Relaxed surfaces of Zr2Co2Ga3Al7 (I4mm)

Miller indices refer to the conventional cell with roughly a = 4.0 Å, c = 27.0 Å. A slab's termination, or an adsorbate's site, needn't be the most stable one. Unless it was free, the lattice is the bulk crystal's, which may come from another functional.

A (001) slab (7 Al, 2 Co, 3 Ga and 2 Zr atoms), relaxed in r2SCAN with the first 5 atoms held:
14
Lattice="4.0264 0 0 0 4.0264 0 0 0 26.8263" pbc="T T F"
Co 2.013 2.013 11.742
Al 2.013 0 12.911
Al 0 2.013 12.911
Al 0 0 14.953
Zr 2.013 2.013 15.079
Al 2.013 0 7.554
Al 0 2.013 7.554
Co 0 0 8.616
Al 2.013 0 10.232
Al 0 2.013 10.232
Ga 2.013 0 17.097
Ga 0 2.013 17.097
Zr 2.013 2.013 19.015
Ga 0 0 19.361

A (118) slab (35 Al, 10 Co, 15 Ga and 10 Zr atoms), relaxed in r2SCAN with the first 18 atoms held:
70
Lattice="5.6941 0 0 2.8471 17.8992 0 0 0 24.7364" pbc="T T F"
Al 4.271 9.368 10.647
Al 7.118 9.368 10.647
Al 4.271 15.353 11.893
Al 7.118 15.353 11.893
Al 5.694 17.835 12.094
Zr 5.694 0.033 12.174
Co 5.694 13.546 12.248
Ga 1.424 2.488 12.354
Ga 4.271 2.488 12.354
Al 4.271 11.454 12.368
Al 7.118 11.454 12.368
Zr 2.847 4.947 12.537
Co 5.694 9.35 12.477
Ga 5.694 5.121 12.68
Al 1.424 7.556 12.843
Al 4.271 7.556 12.843
Al 4.271 13.542 14.089
Al 7.118 13.542 14.089
Al 1.433 1.212 7.436
Al 4.261 1.212 7.436
Al 2.847 3.715 7.5
Ga 1.436 6.174 7.691
Ga 4.258 6.174 7.691
Zr 5.694 3.721 7.875
Co 5.694 17.27 7.916
Ga 5.694 8.711 8.032
Al 4.404 15.124 8.235
Al 6.984 15.124 8.235
Zr 2.847 8.565 8.294
Co 5.694 13.059 8.264
Al 4.312 11.123 8.362
Al 7.076 11.123 8.362
Al 4.254 17.286 9.694
Al 7.134 17.286 9.694
Al 5.694 1.814 9.907
Zr 2.847 1.92 10.019
Co 2.847 15.376 10.016
Ga 1.452 4.377 10.11
Ga 4.242 4.377 10.11
Co 2.847 11.189 10.243
Al 4.277 13.213 10.221
Al 7.111 13.213 10.221
Zr 5.694 6.783 10.421
Ga 2.847 6.88 10.433
Al 2.847 16.059 14.332
Zr 5.694 16.098 14.308
Al 4.28 9.69 14.514
Al 7.109 9.69 14.514
Co 2.847 11.704 14.478
Ga 1.397 0.607 14.588
Ga 4.298 0.607 14.588
Zr 5.694 3.082 14.684
Co 2.847 7.519 14.71
Ga 2.847 3.237 14.855
Al 1.443 5.622 15.036
Al 4.252 5.622 15.036
Al 4.311 11.777 16.369
Al 7.077 11.777 16.369
Al 1.292 7.776 16.501
Al 4.402 7.776 16.501
Co 5.694 9.835 16.471
Zr 2.847 14.308 16.454
Al 5.694 14.219 16.711
Zr 2.847 1.297 16.824
Co 5.694 5.627 16.805
Ga 4.257 16.71 16.999
Ga 7.131 16.71 16.999
Ga 5.694 1.315 17.241
Al 1.41 3.805 17.303
Al 4.284 3.805 17.303

A (116) slab (35 Al, 10 Co, 15 Ga and 10 Zr atoms), relaxed in r2SCAN with the first 22 atoms held:
70
Lattice="5.6941 0 0 0 16.237 0 0 0 26.7046" pbc="T T F"
Al 0 9.914 11.209
Al 1.424 7.428 11.345
Al 4.271 7.428 11.345
Zr 2.847 10.021 11.275
Co 0 5.685 11.941
Al 1.424 3.629 12.343
Al 4.271 3.629 12.343
Co 0 1.558 12.736
Al 1.424 16.068 13.341
Al 4.271 16.068 13.341
Zr 2.847 13.441 13.39
Ga 1.424 10.98 13.542
Ga 4.271 10.98 13.542
Ga 0 13.633 13.509
Al 2.847 8.416 13.63
Zr 0 8.523 13.696
Al 1.424 5.93 13.766
Al 4.271 5.93 13.766
Co 2.847 4.187 14.362
Al 1.424 2.131 14.764
Al 4.271 2.131 14.764
Co 2.847 0.061 15.157
Al 1.387 6.472 7.901
Al 4.307 6.472 7.901
Co 0 4.663 8.058
Ga 0 0.333 8.399
Al 1.419 2.794 8.394
Al 4.275 2.794 8.394
Ga 1.438 14.034 8.429
Ga 4.256 14.034 8.429
Al 2.847 11.602 8.568
Zr 2.847 0.246 8.692
Al 1.397 9.166 8.821
Al 4.297 9.166 8.821
Zr 0 11.636 8.963
Co 2.847 7.403 9.394
Al 1.423 5.015 10.053
Al 4.271 5.015 10.053
Co 2.847 3.04 10.319
Al 1.389 1.308 10.888
Al 4.305 1.308 10.888
Zr 0 14.956 11.046
Ga 2.847 15.066 11.033
Ga 1.452 12.519 11.093
Ga 4.242 12.519 11.093
Zr 0 11.915 15.774
Al 1.429 14.533 15.811
Al 4.265 14.533 15.811
Ga 2.847 12.11 15.932
Ga 1.399 9.439 16.009
Ga 4.295 9.439 16.009
Al 0 6.968 16.104
Zr 2.847 7.01 16.072
Al 1.453 4.454 16.222
Al 4.241 4.454 16.222
Co 0 2.694 16.788
Al 1.382 0.656 17.094
Al 4.312 0.656 17.094
Co 0 14.758 17.596
Zr 2.847 10.429 18.134
Al 1.412 12.993 18.278
Al 4.282 12.993 18.278
Zr 0 5.49 18.446
Ga 0 10.495 18.533
Al 1.466 2.946 18.638
Al 4.228 2.946 18.638
Al 2.847 5.467 18.699
Ga 1.411 7.974 18.653
Ga 4.283 7.974 18.653
Co 2.847 1.083 18.931

A (101) slab (21 Al, 6 Co, 9 Ga and 6 Zr atoms), relaxed in r2SCAN with the first 14 atoms held:
42
Lattice="4.0264 0 0 -2.0132 13.955 0 0 0 26.5625" pbc="T T F"
Al 0 6.545 11.484
Co 2.013 8.067 11.706
Al 0 9.223 11.875
Zr 2.013 11.369 12.187
Ga 0 13.356 12.477
Zr 0 1.394 12.768
Al 2.013 3.579 13.086
Co 0 4.717 13.252
Al 2.013 6.255 13.476
Al 2.013 8.933 13.867
Al 0 10.954 14.161
Ga 2.013 13.066 14.469
Ga 2.013 1.326 14.792
Al 0 3.288 15.078
Al 0 9.992 7.712
Co 2.013 8.684 7.754
Al 0 7.335 7.96
Ga 2.013 0.039 8.341
Zr 2.013 11.985 8.255
Al 2.013 4.13 8.848
Zr 0 2.012 8.879
Co 0 5.33 9.278
Al 2.013 6.774 9.583
Al 2.013 9.518 9.85
Al 0 11.583 10.154
Ga 2.013 13.662 10.456
Ga 2.013 1.88 10.777
Al 0 3.867 11.071
Al 0 5.996 15.425
Co 2.013 7.49 15.774
Al 0 8.701 15.956
Zr 2.013 10.825 16.132
Zr 0 0.767 16.648
Ga 0 12.738 16.619
Al 2.013 2.878 17.165
Co 0 4.073 17.25
Al 2.013 5.552 17.18
Al 2.013 8.488 17.925
Al 0 10.353 18.3
Ga 2.013 12.477 18.636
Ga 2.013 0.645 18.912
Al 0 2.438 19.025

A (001) slab with H added as an adsorbate (28 Al, 8 Co, 12 Ga, 1 H and 8 Zr atoms), relaxed in r2SCAN with the first 24 atoms held:
57
Lattice="8.0527 0 0 0 8.0527 0 0 0 26.8263" pbc="T T F"
Ga 0 0 6.216
Ga 4.026 0 6.216
Ga 0 4.026 6.216
Ga 4.026 4.026 6.216
Zr 2.013 2.013 6.561
Zr 6.04 2.013 6.561
Zr 2.013 6.04 6.561
Zr 6.04 6.04 6.561
Ga 2.013 0 8.479
Ga 6.04 0 8.479
Ga 0 2.013 8.479
Ga 4.026 2.013 8.479
Ga 2.013 4.026 8.479
Ga 6.04 4.026 8.479
Ga 0 6.04 8.479
Ga 4.026 6.04 8.479
Zr 2.013 2.013 10.497
Zr 6.04 2.013 10.497
Zr 2.013 6.04 10.497
Zr 6.04 6.04 10.497
Al 0 0 10.623
Al 4.026 0 10.623
Al 0 4.026 10.623
Al 4.026 4.026 10.623
Al 6.04 0.002 12.661
Al 4.029 2.013 12.662
Al 8.051 2.013 12.662
Al 2.013 4.028 12.653
Al 6.04 4.025 12.661
Al 4.028 6.04 12.658
Al 8.051 6.04 12.658
Al 2.013 8.051 12.653
Co 2.013 2.013 13.826
Co 6.04 2.013 13.844
Co 2.013 6.04 13.827
Co 6.04 6.04 13.829
Al 2.013 0.043 15.332
Al 2.013 3.984 15.332
Al 6.04 4.056 15.343
Al 0.036 6.04 15.344
Al 3.99 6.04 15.344
Al 6.04 8.023 15.343
Al 4.048 2.013 15.353
Al 8.031 2.013 15.353
Co 0.014 0.029 16.965
Co 4.012 0.029 16.965
Co 0.014 3.998 16.965
Co 4.012 3.998 16.965
Al 2.013 4.555 17.949
Al 2.013 7.524 17.949
Al 6.04 0.239 17.99
Al 0.463 2.013 18.044
Al 3.563 2.013 18.044
Al 6.04 3.788 17.99
Al 4.423 6.04 17.989
Al 7.656 6.04 17.989
H 2.013 2.013 19.032

A (001) slab with H added as an adsorbate (28 Al, 8 Co, 12 Ga, 1 H and 8 Zr atoms), relaxed in r2SCAN with the first 24 atoms held:
57
Lattice="8.0527 0 0 0 8.0527 0 0 0 26.8263" pbc="T T F"
Ga 0 0 6.216
Ga 4.026 0 6.216
Ga 0 4.026 6.216
Ga 4.026 4.026 6.216
Zr 2.013 2.013 6.561
Zr 6.04 2.013 6.561
Zr 2.013 6.04 6.561
Zr 6.04 6.04 6.561
Ga 2.013 0 8.479
Ga 6.04 0 8.479
Ga 0 2.013 8.479
Ga 4.026 2.013 8.479
Ga 2.013 4.026 8.479
Ga 6.04 4.026 8.479
Ga 0 6.04 8.479
Ga 4.026 6.04 8.479
Zr 2.013 2.013 10.497
Zr 6.04 2.013 10.497
Zr 2.013 6.04 10.497
Zr 6.04 6.04 10.497
Al 0 0 10.623
Al 4.026 0 10.623
Al 0 4.026 10.623
Al 4.026 4.026 10.623
Al 4.028 2.013 12.649
Al 8.051 2.013 12.649
Al 2.013 4.028 12.649
Al 6.04 4.028 12.64
Al 4.028 6.04 12.64
Al 8.051 6.04 12.64
Al 2.013 8.051 12.649
Al 6.04 8.051 12.64
Co 6.04 2.013 13.817
Co 2.013 6.04 13.817
Co 6.04 6.04 13.815
Co 2.013 2.013 13.864
H 2.013 2.013 15.343
Al 4.117 2.013 15.33
Al 7.962 2.013 15.33
Al 2.013 4.117 15.33
Al 6.04 4.051 15.307
Al 4.051 6.04 15.307
Al 8.029 6.04 15.307
Al 2.013 7.962 15.33
Al 6.04 8.029 15.307
Co 0.002 0.002 16.928
Co 4.024 0.002 16.928
Co 0.002 4.024 16.928
Co 4.024 4.024 16.928
Al 2.013 0.019 18.001
Al 6.04 0.002 17.984
Al 0.019 2.013 18.001
Al 4.008 2.013 18.001
Al 2.013 4.008 18.001
Al 6.04 4.024 17.984
Al 0.002 6.04 17.984
Al 4.024 6.04 17.984

A (001) slab (28 Al, 8 Co, 12 Ga and 8 Zr atoms), relaxed in r2SCAN with the first 24 atoms held:
56
Lattice="8.0527 0 0 0 8.0527 0 0 0 26.8263" pbc="T T F"
Ga 0 0 6.216
Ga 4.026 0 6.216
Ga 0 4.026 6.216
Ga 4.026 4.026 6.216
Zr 2.013 2.013 6.561
Zr 6.04 2.013 6.561
Zr 2.013 6.04 6.561
Zr 6.04 6.04 6.561
Ga 2.013 0 8.479
Ga 6.04 0 8.479
Ga 0 2.013 8.479
Ga 4.026 2.013 8.479
Ga 2.013 4.026 8.479
Ga 6.04 4.026 8.479
Ga 0 6.04 8.479
Ga 4.026 6.04 8.479
Zr 2.013 2.013 10.497
Zr 6.04 2.013 10.497
Zr 2.013 6.04 10.497
Zr 6.04 6.04 10.497
Al 0 0 10.623
Al 4.026 0 10.623
Al 0 4.026 10.623
Al 4.026 4.026 10.623
Al 6.04 0 12.655
Al 0.001 2.013 12.658
Al 4.025 2.013 12.658
Al 2.013 4.029 12.659
Al 6.04 4.026 12.655
Al 0.001 6.04 12.659
Al 4.026 6.04 12.659
Al 2.013 8.05 12.659
Co 2.013 2.013 13.829
Co 6.04 2.013 13.838
Co 2.013 6.04 13.838
Co 6.04 6.04 13.83
Al 2.013 0.028 15.342
Al 4.051 2.013 15.338
Al 8.028 2.013 15.338
Al 2.013 3.999 15.342
Al 6.04 4.041 15.327
Al 0.017 6.04 15.341
Al 4.01 6.04 15.341
Al 6.04 8.038 15.327
Co 4.031 0.021 16.96
Co 8.048 0.021 16.96
Co 4.031 4.005 16.96
Co 8.048 4.005 16.96
Al 6.04 0.101 17.992
Al 0.461 2.013 17.996
Al 3.565 2.013 17.996
Al 6.04 3.925 17.992
Al 2.013 4.375 18.019
Al 4.204 6.04 18.016
Al 7.875 6.04 18.016
Al 2.013 7.704 18.019

A (001) slab with N added as an adsorbate (28 Al, 8 Co, 12 Ga, 1 N and 8 Zr atoms), relaxed in r2SCAN with the first 24 atoms held:
57
Lattice="8.0527 0 0 0 8.0527 0 0 0 26.8263" pbc="T T F"
Ga 0 0 6.216
Ga 4.026 0 6.216
Ga 0 4.026 6.216
Ga 4.026 4.026 6.216
Zr 2.013 2.013 6.561
Zr 6.04 2.013 6.561
Zr 2.013 6.04 6.561
Zr 6.04 6.04 6.561
Ga 2.013 0 8.479
Ga 6.04 0 8.479
Ga 0 2.013 8.479
Ga 4.026 2.013 8.479
Ga 2.013 4.026 8.479
Ga 6.04 4.026 8.479
Ga 0 6.04 8.479
Ga 4.026 6.04 8.479
Zr 2.013 2.013 10.497
Zr 6.04 2.013 10.497
Zr 2.013 6.04 10.497
Zr 6.04 6.04 10.497
Al 0 0 10.623
Al 4.026 0 10.623
Al 0 4.026 10.623
Al 4.026 4.026 10.623
Al 2.013 0.003 12.651
Al 6.04 0.004 12.671
Al 4.031 2.013 12.671
Al 8.049 2.013 12.671
Al 2.013 4.023 12.651
Al 6.04 4.022 12.671
Al 4.03 6.04 12.651
Al 8.049 6.04 12.651
Co 2.013 2.013 13.839
Co 2.013 6.04 13.82
Co 6.04 6.04 13.839
Co 6.04 2.013 13.859
Al 2.013 4.035 15.317
Al 0.009 6.04 15.317
Al 4.018 6.04 15.317
Al 2.013 8.044 15.317
Al 0.01 2.013 15.354
Al 4.016 2.013 15.354
Al 6.04 4.037 15.354
Al 6.04 8.042 15.354
Co 0.033 4.059 16.954
Co 3.994 4.059 16.954
Co 0.033 8.02 16.954
Co 3.994 8.02 16.954
Al 2.013 0.146 17.997
Al 2.013 3.881 17.997
Al 4.172 6.04 17.997
Al 7.907 6.04 17.997
Al 6.04 0.201 18.062
Al 4.227 2.013 18.062
Al 7.852 2.013 18.062
Al 6.04 3.825 18.062
N 6.04 2.013 18.731
